Relaxed point defects in Ca2LaTaO6 (P21)

Each is one defect in a periodic cell, named by the atoms that it adds and removes. Nearby atoms may have rearranged, and its site needn't be the most stable one. Unless it was free, the lattice is the bulk crystal's, which may come from another functional.

O in place of one La atom (Ca16La7O49Ta8, charge -1), loosely relaxed in r2SCAN:
80
Lattice="-11.3345 0 -0.0029 -5.6454 5.8894 8.1713 5.6454 5.8894 -8.1713" pbc="T T T"
O -0.324 6.829 -6.587
Ta -4.272 5.911 -6.247
Ta 1.297 5.987 -6.122
O -2.505 4.913 -5.897
O -3.248 7.647 -5.662
O 2.178 7.671 -5.677
O 3.04 4.769 -5.318
O -4.449 5.67 -4.302
O 0.681 5.658 -4.236
La 1.351 3.144 -4.146
La -4.15 3.289 -4.054
O -7.594 5.278 -4.118
La -1.661 6.231 -4.132
O -0.856 8.606 -3.959
O -6.483 8.776 -3.868
O -8.141 4.556 -2.953
O -2.427 4.614 -2.513
O -3.069 7.782 -2.482
O -3.091 1.916 -2.389
O -8.846 7.924 -2.302
Ca -9.876 5.921 -2.077
Ta -6.993 2.829 -2.006
Ca -4.387 5.941 -2.026
Ta -7.078 8.774 -1.98
Ta -1.433 8.828 -1.957
Ta -1.413 2.969 -1.948
O -0.523 1.224 -1.668
O -5.414 3.934 -1.732
O 0.285 3.923 -1.684
O 0.171 9.917 -1.647
O -0.487 7.163 -1.526
O -5.501 9.916 -1.531
O -6.115 1.27 -1.387
O -6.133 7.219 -1.328
O -7.82 3.456 -0.36
Ca -9.942 8.543 -0.153
O -7.771 9.203 -0.169
O -2.078 9.203 -0.155
O -1.983 3.264 -0.123
Ca -4.319 8.538 -0.054
Ca -1.269 11.478 -0.059
Ca -4.204 2.658 -0.042
Ca -1.349 5.57 0.028
Ca -7.097 11.392 -0.006
O -9.186 0.426 0.123
Ca -10.007 2.664 0.052
O -9.28 6.231 0.149
Ca -7.024 5.633 0.152
O -3.565 6.24 0.156
O -3.501 0.26 0.285
O -11.443 1.092 1.399
O -5.231 4.257 1.393
O -10.826 10.116 1.497
O -10.86 4.205 1.624
O -11.577 6.884 1.642
O -5.848 6.956 1.708
O -4.954 9.989 1.679
Ca -7.068 2.952 1.869
Ta -4.229 5.878 1.935
Ca -7.071 8.861 1.924
Ta -9.912 5.914 1.952
Ca -12.686 8.84 2.005
Ca -12.761 2.757 2.098
O -8.243 4.849 2.411
O -2.681 4.729 2.493
O -8.879 7.542 2.593
O -3.147 7.467 2.606
O -4.863 5.653 3.922
O -10.426 5.68 3.961
La -12.783 6.074 4.024
La -9.832 3.292 4.064
La -7.169 6.205 4.076
La -4.173 3.29 4.176
O -12.026 8.453 4.245
O -6.6 8.623 4.211
O -13.762 4.65 5.603
O -8.114 4.583 5.562
O -14.281 7.749 5.574
Ca -15.543 5.942 6.193
Ca -9.887 5.868 6.283

O in place of one La atom (Ca16La7O49Ta8, charge -3), loosely relaxed in r2SCAN:
80
Lattice="-11.3345 0 -0.0029 -5.6454 5.8894 8.1713 5.6454 5.8894 -8.1713" pbc="T T T"
O -0.416 6.739 -6.466
Ta 1.345 5.826 -6.184
Ta -4.293 5.913 -6.196
O 2.731 4.467 -5.798
O -2.658 4.779 -5.716
O -3.218 7.612 -5.607
O 2.854 7.027 -5.377
O -4.632 5.701 -4.27
O 0.732 5.616 -4.243
La -1.552 6.193 -4.163
La 1.574 3.229 -4.09
La -4.177 3.319 -4.029
O -0.771 8.579 -3.939
O -6.491 8.765 -3.846
O -8.19 4.394 -2.646
O -2.412 4.601 -2.53
O -3.013 7.743 -2.512
O -3.049 1.911 -2.446
O -8.797 7.891 -2.259
Ca -9.79 5.88 -2.071
Ta -7.073 2.957 -1.999
Ca -4.344 5.943 -2
Ta -1.398 8.816 -1.976
Ta -1.367 2.949 -1.943
Ta -7.039 8.761 -1.936
O -5.4 3.951 -1.725
O 0.234 9.858 -1.659
O -0.553 1.186 -1.581
O 0.264 3.954 -1.553
O -5.429 9.876 -1.581
O -6.106 1.239 -1.52
O -0.444 7.145 -1.531
O -6.086 7.215 -1.266
O -7.68 3.291 -0.179
O -2.061 9.185 -0.199
Ca -4.25 2.638 -0.145
O -2.022 3.278 -0.138
Ca -9.931 8.511 -0.124
O -7.757 9.203 -0.147
Ca -1.284 5.553 -0.029
Ca -4.303 8.565 0.002
Ca -6.991 11.414 -0.001
Ca -9.907 2.652 0.11
O -9.136 0.38 0.196
O -3.573 0.359 0.207
Ca -6.976 5.563 0.179
O -9.214 6.198 0.168
O -3.505 6.254 0.194
Ca -1.36 11.479 0.15
O -11.396 1.161 1.403
O -5.193 4.275 1.37
O -5.291 10.108 1.414
O -10.901 10.163 1.456
O -10.817 4.184 1.639
O -11.513 6.885 1.578
O -5.818 6.937 1.749
Ca -6.965 2.906 1.96
Ta -9.88 5.902 1.972
Ta -4.183 5.86 1.968
Ca -12.697 8.811 1.988
Ca -7.074 8.843 1.965
Ca -12.745 2.83 2.073
O -3.761 2.129 2.199
O -8.201 4.841 2.427
O -2.653 4.734 2.583
O -8.874 7.529 2.628
O -3.116 7.417 2.666
O -10.424 5.655 3.95
O -4.855 5.592 3.968
La -9.835 3.255 4.085
La -7.121 6.215 4.085
La -12.777 6.134 4.151
O -12.046 8.492 4.215
La -4.102 3.298 4.264
O -6.457 8.612 4.263
O -8.091 4.546 5.515
O -14.262 7.648 5.612
O -13.756 4.623 5.659
Ca -9.875 5.881 6.23
Ca -15.557 5.918 6.283

O in place of one La atom (Ca16La7O49Ta8, charge -5), loosely relaxed in r2SCAN:
80
Lattice="-11.3345 0 -0.0029 -5.6454 5.8894 8.1713 5.6454 5.8894 -8.1713" pbc="T T T"
Ca 4.086 5.673 -7.583
O -0.589 6.62 -6.341
Ta -4.256 5.935 -6.195
Ta 1.391 6.044 -6.096
O 3.2 6.665 -5.713
O -3.142 7.637 -5.67
O -2.738 4.709 -5.632
La 1.542 3.272 -4.186
O 0.832 5.707 -4.174
O -4.591 5.83 -4.243
La -1.526 6.181 -4.176
La -4.183 3.38 -3.996
O -0.776 8.572 -3.945
O -6.466 8.769 -3.828
O -8.214 4.383 -2.672
O -2.954 7.724 -2.556
O -2.416 4.589 -2.48
O -3.059 1.906 -2.449
O -8.773 7.859 -2.262
Ta -7.083 2.951 -2.04
Ca -9.783 5.861 -2.029
Ta -1.369 8.831 -1.995
Ta -1.365 2.915 -1.913
Ca -4.301 5.994 -1.922
Ta -7.022 8.749 -1.921
O -5.392 3.947 -1.824
O 0.311 9.796 -1.758
O -6.139 1.223 -1.588
O 0.238 3.958 -1.486
O -0.432 7.15 -1.487
O -5.43 9.864 -1.488
O -6.13 7.169 -1.297
O -7.614 3.295 -0.198
Ca -9.945 8.505 -0.17
O -1.973 9.274 -0.224
Ca -4.269 2.654 -0.148
O -2.044 3.212 -0.109
O -7.78 9.183 -0.139
Ca -1.255 5.5 -0.007
Ca -6.879 11.373 0.024
O -3.826 0.295 0.147
Ca -9.825 2.647 0.143
O -9.07 0.311 0.201
Ca -7.007 5.622 0.189
O -9.231 6.221 0.187
O -3.39 6.416 0.215
Ca -4.198 8.859 0.269
O -5.218 4.501 1.081
O -11.273 1.253 1.371
O -10.95 10.217 1.517
O -10.792 4.167 1.634
O -11.516 6.851 1.589
O -5.415 10.155 1.616
O -5.787 7.022 1.788
Ca -6.752 2.903 1.943
Ta -4.172 5.898 1.917
Ta -9.875 5.883 2
Ca -12.679 8.761 1.973
Ca -7.12 8.844 1.986
O -4.353 2.247 2.134
Ca -1.472 2.73 2.118
O -3.042 10.179 2.161
O -8.166 4.85 2.402
O -2.666 4.719 2.513
O -3.085 7.401 2.72
O -8.899 7.508 2.687
O -4.867 5.52 3.897
O -10.451 5.593 3.94
La -9.791 3.184 4.035
La -12.804 6.113 4.148
La -7.095 6.213 4.097
La -4.081 3.202 4.182
O -12.052 8.487 4.182
O -6.468 8.627 4.29
O -8.106 4.517 5.449
O -13.739 4.612 5.647
O -14.296 7.653 5.602
Ca -9.884 5.863 6.172
Ca -15.557 5.88 6.302
O -6.206 7.05 6.555

O in place of one La atom (Ca16La7O49Ta8, charge -2, atomic moments summing to 0.9 μB), loosely relaxed in r2SCAN:
80
Lattice="-11.3345 0 -0.0029 -5.6454 5.8894 8.1713 5.6454 5.8894 -8.1713" pbc="T T T"
O -0.46 6.627 -6.543
Ta -4.312 5.901 -6.188
Ta 1.304 5.945 -6.153
O 2.746 4.512 -5.796
O -2.661 4.768 -5.713
O -3.212 7.594 -5.617
O 2.765 7.133 -5.295
O -4.626 5.694 -4.263
O 0.711 5.659 -4.246
La 1.517 3.198 -4.058
La -4.18 3.3 -4.05
La -1.606 6.177 -4.129
O -0.785 8.565 -3.942
O -6.472 8.797 -3.83
O -8.2 4.397 -2.711
O -2.416 4.609 -2.503
O -3.032 7.754 -2.482
O -3.065 1.927 -2.424
O -8.783 7.912 -2.223
Ca -9.782 5.888 -2.073
Ta -7.083 2.976 -2.027
Ca -4.356 5.93 -2.007
Ta -1.389 8.805 -1.972
Ta -1.375 2.951 -1.94
Ta -7.016 8.763 -1.933
O -5.416 3.962 -1.741
O -0.561 1.187 -1.605
O -6.093 1.257 -1.57
O 0.284 3.934 -1.594
O 0.236 9.856 -1.645
O -0.447 7.134 -1.543
O -5.428 9.899 -1.529
O -6.071 7.219 -1.267
Ca -4.226 2.684 -0.201
O -7.689 3.284 -0.203
O -2.056 9.178 -0.191
Ca -7.091 11.462 -0.169
O -1.996 3.279 -0.126
Ca -9.88 8.531 -0.101
Ca -4.269 8.496 -0.069
O -7.7 9.22 -0.12
Ca -1.287 5.556 -0.041
Ca -9.919 2.648 0.113
Ca -1.323 11.465 0.069
O -9.198 0.371 0.182
Ca -6.972 5.56 0.185
O -9.217 6.189 0.163
O -3.501 6.232 0.199
O -3.551 0.376 0.253
O -5.204 4.274 1.349
O -11.436 1.132 1.43
O -10.906 10.139 1.477
O -11.525 6.852 1.594
O -4.972 9.981 1.601
O -10.812 4.17 1.651
O -5.825 6.927 1.754
Ca -6.955 2.88 1.939
Ta -9.874 5.891 1.963
Ta -4.19 5.855 1.975
Ca -12.684 8.756 1.962
Ca -7.03 8.863 1.971
Ca -12.737 2.842 2.081
O -3.875 2.161 2.195
O -8.204 4.813 2.426
O -2.678 4.718 2.617
O -8.852 7.53 2.592
O -3.125 7.422 2.669
O -4.873 5.595 3.971
O -10.386 5.669 3.956
La -9.808 3.267 4.073
La -12.753 6.129 4.148
La -7.139 6.215 4.073
O -12.057 8.497 4.187
La -4.106 3.317 4.303
O -6.489 8.627 4.258
O -8.074 4.551 5.532
O -14.269 7.651 5.612
O -13.738 4.653 5.706
Ca -15.582 5.932 6.253
Ca -9.857 5.879 6.254

O in place of one La atom (Ca16La7O49Ta8, charge -4, atomic moments summing to 0.9 μB), loosely relaxed in r2SCAN:
80
Lattice="-11.3345 0 -0.0029 -5.6454 5.8894 8.1713 5.6454 5.8894 -8.1713" pbc="T T T"
Ca 4.141 5.663 -7.731
O -0.504 6.673 -6.4
Ta -4.263 5.926 -6.197
Ta 1.375 5.963 -6.123
O 2.706 4.404 -5.937
O -2.7 4.74 -5.651
O 3.184 6.659 -5.584
O -3.157 7.619 -5.633
O -4.618 5.773 -4.256
La 1.558 3.262 -4.152
O 0.801 5.673 -4.196
La -1.533 6.192 -4.154
La -4.181 3.359 -4.004
O -0.763 8.58 -3.956
O -6.485 8.767 -3.835
O -8.2 4.394 -2.671
O -2.975 7.732 -2.55
O -3.058 1.913 -2.45
O -2.41 4.599 -2.49
O -8.781 7.872 -2.265
Ta -7.081 2.96 -2.027
Ca -9.785 5.868 -2.042
Ca -4.328 5.979 -1.966
Ta -1.382 8.834 -1.994
Ta -1.367 2.92 -1.918
Ta -7.031 8.758 -1.927
O -5.397 3.952 -1.776
O 0.286 9.814 -1.731
O -6.135 1.23 -1.572
O -0.577 1.161 -1.56
O 0.25 3.95 -1.519
O -0.443 7.146 -1.519
O -5.435 9.877 -1.52
O -6.103 7.203 -1.271
O -7.648 3.296 -0.194
Ca -9.939 8.51 -0.155
O -2.014 9.238 -0.219
Ca -4.261 2.645 -0.129
O -2.036 3.236 -0.112
O -7.773 9.197 -0.14
Ca -1.287 5.528 -0.036
Ca -6.918 11.391 0
Ca -9.868 2.653 0.124
Ca -4.251 8.718 0.147
O -9.085 0.347 0.203
O -3.736 0.315 0.156
Ca -6.99 5.597 0.184
O -9.223 6.212 0.181
O -3.463 6.343 0.198
O -5.233 4.405 1.223
O -11.309 1.233 1.4
O -10.924 10.201 1.478
O -10.814 4.171 1.637
O -11.526 6.861 1.571
O -5.336 10.122 1.565
O -5.82 6.98 1.776
Ca -6.863 2.905 1.947
Ta -4.188 5.885 1.94
Ta -9.889 5.891 1.985
Ca -12.674 8.782 1.974
Ca -7.102 8.848 1.981
Ca -1.454 2.779 2.106
O -4.05 2.145 2.172
O -8.196 4.838 2.417
O -2.671 4.731 2.542
O -3.11 7.432 2.669
O -8.898 7.516 2.664
O -10.457 5.619 3.938
O -4.854 5.571 3.937
La -9.816 3.214 4.045
La -7.111 6.213 4.083
La -4.086 3.254 4.223
La -12.802 6.131 4.151
O -12.05 8.494 4.19
O -6.455 8.609 4.289
O -8.107 4.523 5.46
O -14.292 7.66 5.598
O -13.748 4.623 5.656
Ca -9.885 5.875 6.182
Ca -15.566 5.902 6.303

O in place of one Ta atom (Ca16La8O49Ta7, charge +1, atomic moments summing to 1.7 μB), loosely relaxed in r2SCAN:
80
Lattice="-11.3345 0 -0.0029 -5.6454 5.8894 8.1713 5.6454 5.8894 -8.1713" pbc="T T T"
O -4.753 5.822 -6.803
O -5.838 6.791 -6.822
O -0.225 6.924 -6.421
Ta 1.406 5.873 -6.159
O -2.585 4.748 -5.67
O -3.152 7.671 -5.638
O 2.942 4.733 -5.548
O 2.533 7.441 -5.502
O 0.753 5.627 -4.2
La -1.573 6.225 -4.17
La -4.092 3.345 -4.076
O -4.84 5.635 -4.115
La 1.485 3.254 -4.008
La -7.141 6.142 -4.029
O -6.49 8.541 -3.958
O -0.826 8.603 -3.939
O -2.405 4.587 -2.581
O -8.656 1.825 -2.462
O -8.111 4.589 -2.53
O -3.009 7.754 -2.519
O -3.092 1.919 -2.438
O -8.722 7.75 -2.432
Ta -1.398 2.958 -1.978
Ca -9.97 5.857 -1.963
Ta -1.393 8.794 -1.98
Ta -7.072 8.858 -1.986
Ta -7.044 2.926 -1.944
Ca -4.208 5.909 -1.896
O -5.394 9.809 -1.725
O 0.257 9.824 -1.746
O 0.3 3.856 -1.632
O -5.428 3.989 -1.63
O -6.162 7.151 -1.544
O -6.181 1.258 -1.383
O -0.467 7.153 -1.444
Ca -1.483 11.458 -0.286
O -2.008 3.248 -0.163
O -7.723 3.319 -0.152
Ca -9.927 8.491 -0.23
O -2.056 9.188 -0.179
O -7.745 9.251 -0.208
Ca -4.252 2.626 -0.108
Ca -7.053 5.608 -0.073
Ca -4.28 8.577 -0.069
Ca -9.901 2.722 0.107
O -9.532 0.284 0.23
O -3.592 0.356 0.215
Ca -1.325 5.585 0.163
O -9.25 6.246 0.195
O -3.515 6.317 0.208
Ca -7.12 11.499 0.311
O -10.999 10.417 1.115
O -5.015 4.134 1.53
O -10.884 4.248 1.541
O -5.211 10.118 1.472
O -5.906 6.821 1.61
O -11.524 6.986 1.695
Ca -7.042 8.763 1.92
Ca -1.388 2.934 1.991
Ca -6.949 3.038 1.962
Ta -9.897 5.927 2.001
Ta -4.227 5.889 1.958
Ca -1.439 8.874 1.978
O -2.551 4.834 2.452
O -8.342 4.767 2.551
O -8.843 7.504 2.645
O -3.205 7.525 2.652
O -4.833 5.626 3.906
O -10.52 5.658 3.964
La -12.814 6.225 4.048
La -4.138 3.222 4.089
La -9.84 3.291 4.142
La -7.163 6.204 4.107
O -6.5 8.623 4.198
O -12.093 8.63 4.263
O -13.775 4.547 5.487
O -8.088 4.616 5.658
Ca -4.254 5.882 6.125
Ca -9.978 5.924 6.22
O -6.2 7.061 6.414

O in place of one Ta atom (Ca16La8O49Ta7, charge -1), loosely relaxed in r2SCAN:
80
Lattice="-11.3345 0 -0.0029 -5.6454 5.8894 8.1713 5.6454 5.8894 -8.1713" pbc="T T T"
O -5.877 6.748 -6.766
O -4.745 5.8 -6.746
O -0.234 6.934 -6.497
Ta 1.384 5.86 -6.164
O -2.495 4.676 -5.746
O 2.484 7.473 -5.562
O 2.938 4.74 -5.542
La -1.778 6.249 -4.375
O 0.693 5.615 -4.259
La -4.069 3.448 -4.201
La 1.504 3.268 -3.964
O -4.913 5.582 -3.999
La -7.062 6.118 -4.029
O -6.517 8.541 -3.974
O -0.788 8.608 -3.91
O -2.391 4.583 -2.647
O -3.074 1.926 -2.516
O -8.111 4.598 -2.506
O -3.025 7.756 -2.495
O -8.659 1.825 -2.428
O -8.738 7.759 -2.425
Ta -1.41 2.966 -1.994
Ca 1.316 5.873 -2.016
Ta -1.387 8.773 -1.989
Ta -7.066 8.856 -2.004
Ta -7.019 2.933 -1.921
Ca -4.204 5.86 -1.88
O -5.425 9.84 -1.73
O 0.242 9.847 -1.683
O 0.296 3.848 -1.608
O -5.451 3.983 -1.475
O -6.135 7.167 -1.525
O -6.186 1.237 -1.421
O -0.451 7.18 -1.375
Ca -1.465 11.422 -0.271
O -2.041 3.27 -0.178
Ca -9.924 8.495 -0.203
Ca -4.284 8.56 -0.158
O -7.738 9.211 -0.216
O -2.074 9.179 -0.18
O -7.742 3.312 -0.142
Ca -7.095 5.607 -0.094
Ca -4.268 2.587 -0.031
O -9.589 0.23 0.249
O -3.568 0.345 0.199
Ca -9.864 2.678 0.223
Ca -1.289 5.581 0.175
O -9.295 6.232 0.158
O -3.481 6.314 0.228
Ca -7.161 11.447 0.321
O -10.984 10.363 1.226
O -5.166 10.105 1.391
O -10.895 4.264 1.55
O -4.952 4.111 1.604
O -5.886 6.781 1.583
O -11.517 7.023 1.697
Ca -6.971 8.764 1.921
Ca -1.404 2.928 1.979
Ca -6.972 3.065 1.976
Ta -4.211 5.888 1.971
Ta -9.885 5.956 1.993
Ca -1.47 8.867 1.975
O -8.822 1.945 2.527
O -8.297 4.859 2.5
O -2.503 4.854 2.468
O -8.832 7.537 2.576
O -3.199 7.52 2.699
O -4.828 5.629 3.921
O -10.495 5.686 3.942
La -9.807 3.257 4.041
La -4.129 3.227 4.082
La -12.789 6.235 4.082
La -7.16 6.227 4.109
O -6.426 8.566 4.207
O -12.106 8.656 4.283
O -13.787 4.562 5.502
O -8.063 4.619 5.651
Ca -4.275 5.896 6.134
Ca -9.952 5.925 6.203
O -6.227 7.059 6.457

O in place of one Ta atom (Ca16La8O49Ta7, charge -3), loosely relaxed in r2SCAN:
80
Lattice="-11.3345 0 -0.0029 -5.6454 5.8894 8.1713 5.6454 5.8894 -8.1713" pbc="T T T"
Ca -1.626 5.651 -7.779
O -4.803 6.027 -7.153
O -0.142 6.942 -6.538
Ta 1.448 5.834 -6.219
O -2.35 4.743 -5.761
O 3.011 4.744 -5.57
O 2.525 7.459 -5.572
O -2.989 7.731 -5.434
La -4.198 3.613 -4.566
O 0.789 5.641 -4.269
La -1.655 6.241 -4.269
La 1.509 3.3 -3.96
O -4.967 5.734 -3.97
La -7.109 6.152 -4.021
O -6.563 8.578 -3.966
O -0.688 8.596 -3.838
O -3.102 1.931 -2.591
O -2.412 4.62 -2.641
O -8.134 4.623 -2.467
O -8.689 1.869 -2.414
O -8.709 7.754 -2.442
O -3.02 7.759 -2.423
Ta -1.51 2.954 -2.051
Ca 1.307 5.933 -2.01
Ta -1.397 8.836 -1.95
Ta -7.08 8.883 -1.981
Ta -7.019 2.926 -1.92
Ca -4.218 5.834 -1.882
O 0.205 3.942 -1.665
O -5.417 9.842 -1.746
O -6.144 7.201 -1.476
O 0.181 9.937 -1.512
O -6.137 1.261 -1.416
O -5.514 4.037 -1.409
O -0.465 7.216 -1.33
O -2.105 3.286 -0.217
Ca -4.303 8.517 -0.209
O -2.165 9.248 -0.192
O -7.745 9.266 -0.203
O -7.745 3.288 -0.121
Ca -7.129 5.576 -0.101
Ca -9.971 8.528 -0.061
Ca -4.311 2.564 -0.041
Ca -9.941 2.808 -0.006
Ca -1.237 11.421 -0.05
O -9.405 0.585 0.084
Ca -1.287 5.524 0.091
O -3.47 0.341 0.186
O -9.359 6.182 0.163
O -3.467 6.3 0.251
O -11.394 1.236 1.269
O -5.071 10.044 1.43
O -4.962 4.084 1.591
O -10.866 4.186 1.558
O -5.904 6.754 1.565
O -10.895 9.564 1.636
O -11.665 6.762 1.802
Ca -1.393 2.917 1.936
Ca -1.52 8.742 1.924
Ca -6.945 8.765 1.909
Ca -6.965 3.04 1.996
Ta -9.921 5.899 2.015
Ta -4.229 5.865 1.986
O -8.314 4.798 2.5
O -2.564 4.797 2.526
O -8.818 7.473 2.523
O -3.267 7.456 2.773
O -4.905 5.569 3.916
La -9.825 3.153 4.031
La -4.069 3.222 4.049
O -10.471 5.633 3.971
La -12.761 6.209 4.077
La -7.207 6.225 4.082
O -6.416 8.569 4.186
O -12.174 8.634 4.314
O -13.81 4.576 5.513
O -8.082 4.575 5.549
Ca -4.301 5.922 6.117
Ca -9.896 5.899 6.216
O -6.265 7.076 6.461

O in place of one Ta atom (Ca16La8O49Ta7, charge -5), loosely relaxed in r2SCAN:
80
Lattice="-11.3345 0 -0.0029 -5.6454 5.8894 8.1713 5.6454 5.8894 -8.1713" pbc="T T T"
O -0.253 6.907 -6.558
O -6.213 6.99 -6.354
Ta 1.404 5.912 -6.201
O -2.357 4.659 -5.689
O 2.954 4.767 -5.604
O 2.338 7.523 -5.463
O -3.106 7.785 -5.504
La -4.206 3.557 -4.498
O 0.676 5.64 -4.26
La -6.911 6.178 -4.271
La -1.746 6.238 -4.262
La 1.498 3.369 -4.022
O -4.763 5.728 -3.976
O -6.571 8.631 -3.931
O -0.786 8.6 -3.894
O -2.433 4.569 -2.656
O -3.054 1.885 -2.571
O -8.139 4.647 -2.571
O -8.752 7.811 -2.379
O -3.048 7.758 -2.414
Ta -1.444 2.934 -1.969
Ca 1.338 5.943 -2.033
Ta -7.084 8.849 -1.986
Ta -1.428 8.852 -1.951
Ta -7.11 2.984 -1.936
Ca -4.195 5.819 -1.853
O 0.131 4.036 -1.651
O -5.422 9.856 -1.692
O 0.19 9.91 -1.675
O -0.583 1.228 -1.473
O -6.092 1.342 -1.545
O -5.549 4.077 -1.481
O -6.101 7.183 -1.535
O -0.484 7.227 -1.384
O -8.761 0.826 -0.387
O -7.792 3.342 -0.175
O -2.184 3.362 -0.206
O -2.159 9.284 -0.201
Ca -4.37 2.601 -0.148
Ca -7.156 5.616 -0.148
Ca -4.325 8.515 -0.142
Ca -9.915 8.696 -0.059
O -7.65 9.087 -0.139
Ca -1.216 5.516 -0.012
O -3.516 0.415 0.23
O -9.403 6.244 0.162
O -9.659 11.534 0.198
O -3.415 6.277 0.261
Ca -0.898 11.362 0.282
Ca -7.218 11.316 0.4
Ca -10.042 2.085 0.81
O -4.997 4.103 1.531
O -5.906 6.76 1.488
O -5.113 10.06 1.457
O -10.874 4.146 1.631
O -10.989 9.729 1.588
O -11.694 6.741 1.794
Ca -6.986 3.03 1.945
Ca -1.529 8.728 1.934
Ca -1.571 2.984 1.963
Ta -9.946 5.873 1.984
Ta -4.241 5.873 1.98
Ca -6.924 8.712 1.996
O -8.308 4.822 2.462
O -8.849 7.476 2.533
O -2.662 4.842 2.678
O -3.348 7.524 2.676
O -4.986 5.609 3.902
O -10.447 5.655 3.99
La -9.861 3.219 4.11
La -7.28 6.206 4.102
La -12.745 6.269 4.134
La -4.165 3.288 4.169
O -12.114 8.694 4.225
O -6.379 8.467 4.261
O -8.159 4.534 5.492
O -14.246 7.771 5.455
O -13.787 4.587 5.591
Ca -4.286 6.017 6.123
Ca -9.873 5.903 6.278

O in place of one Ta atom (Ca16La8O49Ta7, charge -2, atomic moments summing to 0.9 μB), loosely relaxed in r2SCAN:
80
Lattice="-11.3345 0 -0.0029 -5.6454 5.8894 8.1713 5.6454 5.8894 -8.1713" pbc="T T T"
O -4.617 6.097 -6.802
O -0.159 6.957 -6.544
Ta 1.429 5.841 -6.219
O -2.411 4.721 -5.763
O 2.972 4.734 -5.57
O 2.526 7.466 -5.6
O -3.023 7.761 -5.446
La -4.156 3.561 -4.451
O 0.767 5.642 -4.284
La -1.682 6.246 -4.301
O -4.957 5.662 -3.976
La -7.103 6.135 -4.036
O -6.538 8.564 -3.985
La 1.502 3.295 -3.942
O -0.704 8.604 -3.842
O -2.443 4.588 -2.683
O -3.084 1.919 -2.611
O -8.126 4.621 -2.478
O -8.701 7.743 -2.479
O -3.018 7.752 -2.435
O -8.727 1.882 -2.345
Ta -1.496 2.958 -2.047
Ca 1.31 5.936 -2.024
Ta -1.393 8.812 -1.954
Ta -7.083 8.869 -2
Ta -7.022 2.926 -1.911
Ca -4.216 5.836 -1.876
O -5.434 9.854 -1.756
O 0.208 3.946 -1.685
O -6.132 7.196 -1.499
O 0.181 9.926 -1.507
O -6.168 1.24 -1.43
O -5.5 4.013 -1.407
O -0.454 7.211 -1.33
O -2.091 3.286 -0.218
Ca -4.318 8.527 -0.216
O -7.753 9.233 -0.22
O -2.165 9.214 -0.187
Ca -9.94 2.764 -0.06
O -7.757 3.3 -0.12
Ca -7.119 5.591 -0.115
Ca -9.969 8.519 -0.067
Ca -1.304 11.386 -0.117
Ca -4.3 2.57 -0.002
Ca -1.281 5.544 0.124
O -9.332 6.204 0.148
O -3.485 0.342 0.175
O -9.482 0.444 0.2
O -3.471 6.306 0.249
Ca -7.197 11.486 0.354
O -11.41 1.055 1.315
O -5.135 10.09 1.375
O -10.869 4.213 1.494
O -4.953 4.089 1.622
O -5.898 6.759 1.567
O -10.945 9.776 1.559
O -11.603 6.873 1.766
Ca -1.374 2.923 1.937
Ca -6.956 8.76 1.905
Ca -1.544 8.768 1.938
Ca -6.977 3.052 1.988
Ta -9.903 5.907 1.989
Ta -4.221 5.878 1.985
O -8.309 4.825 2.503
O -2.527 4.821 2.495
O -8.841 7.512 2.508
O -3.257 7.468 2.774
O -10.483 5.637 3.943
O -4.879 5.582 3.928
La -4.082 3.223 4.03
La -9.811 3.192 4.058
La -12.759 6.208 4.081
La -7.186 6.221 4.085
O -6.417 8.56 4.182
O -12.175 8.631 4.312
O -13.809 4.568 5.501
O -8.07 4.593 5.584
Ca -4.292 5.897 6.127
Ca -9.907 5.912 6.206
O -6.239 7.093 6.487

O in place of one Ta atom (Ca16La8O49Ta7, charge -4, atomic moments summing to 0.9 μB), loosely relaxed in r2SCAN:
80
Lattice="-11.3345 0 -0.0029 -5.6454 5.8894 8.1713 5.6454 5.8894 -8.1713" pbc="T T T"
O -0.218 6.936 -6.592
O -6.124 7.039 -6.425
Ta 1.411 5.905 -6.163
O -2.415 4.633 -5.736
O 2.965 4.768 -5.589
O 2.364 7.515 -5.473
La -4.148 3.505 -4.439
La -1.847 6.237 -4.377
O 0.653 5.608 -4.283
La -6.817 6.173 -4.343
La 1.52 3.348 -3.955
O -4.7 5.688 -3.958
O -6.56 8.625 -3.938
O -0.81 8.559 -3.927
O -2.395 4.573 -2.673
O -3.031 1.896 -2.607
O -8.627 1.839 -2.541
O -8.107 4.644 -2.527
O -8.766 7.821 -2.375
O -3.078 7.773 -2.432
Ca 1.315 5.952 -2.05
Ta -1.435 2.96 -1.973
Ta -7.102 8.831 -2
Ta -1.426 8.824 -1.978
Ta -7.092 2.983 -1.906
Ca -4.165 5.8 -1.821
O 0.21 9.857 -1.77
O -5.484 9.941 -1.666
O 0.187 3.984 -1.612
O -0.578 1.224 -1.49
O -6.096 1.31 -1.467
O -6.073 7.203 -1.536
O -5.562 4.073 -1.359
O -0.504 7.209 -1.373
O -7.875 3.257 -0.152
O -2.185 3.369 -0.213
Ca -7.177 5.634 -0.167
Ca -4.317 8.541 -0.216
O -7.651 9.105 -0.159
O -2.139 9.285 -0.219
Ca -9.918 8.696 -0.05
O -8.989 0.372 0.049
Ca -4.362 2.58 -0.04
Ca -1.21 5.536 0.058
O -9.404 6.26 0.145
O -9.947 11.127 0.129
Ca -6.878 11.328 0.127
O -3.486 0.396 0.236
Ca -1.102 11.458 0.239
O -3.41 6.321 0.285
Ca -10.017 2.332 0.625
O -5.107 10.092 1.385
O -5.912 6.747 1.507
O -4.964 4.099 1.617
O -10.92 4.227 1.608
O -11.027 9.8 1.645
O -11.655 6.837 1.798
Ca -6.987 3.049 1.945
Ca -1.565 8.741 1.925
Ca -1.558 2.994 1.967
Ta -9.932 5.922 1.977
Ta -4.233 5.896 1.996
Ca -6.899 8.752 1.966
O -8.314 4.843 2.445
O -8.827 7.509 2.509
O -8.814 1.968 2.587
O -2.62 4.877 2.653
O -3.327 7.525 2.75
O -4.96 5.629 3.925
O -10.438 5.697 3.98
La -9.853 3.257 4.079
La -7.252 6.227 4.081
La -4.186 3.292 4.152
La -12.742 6.254 4.152
O -6.352 8.493 4.256
O -12.132 8.677 4.292
O -8.138 4.548 5.478
O -13.794 4.607 5.597
Ca -4.311 5.992 6.11
Ca -9.829 5.929 6.252
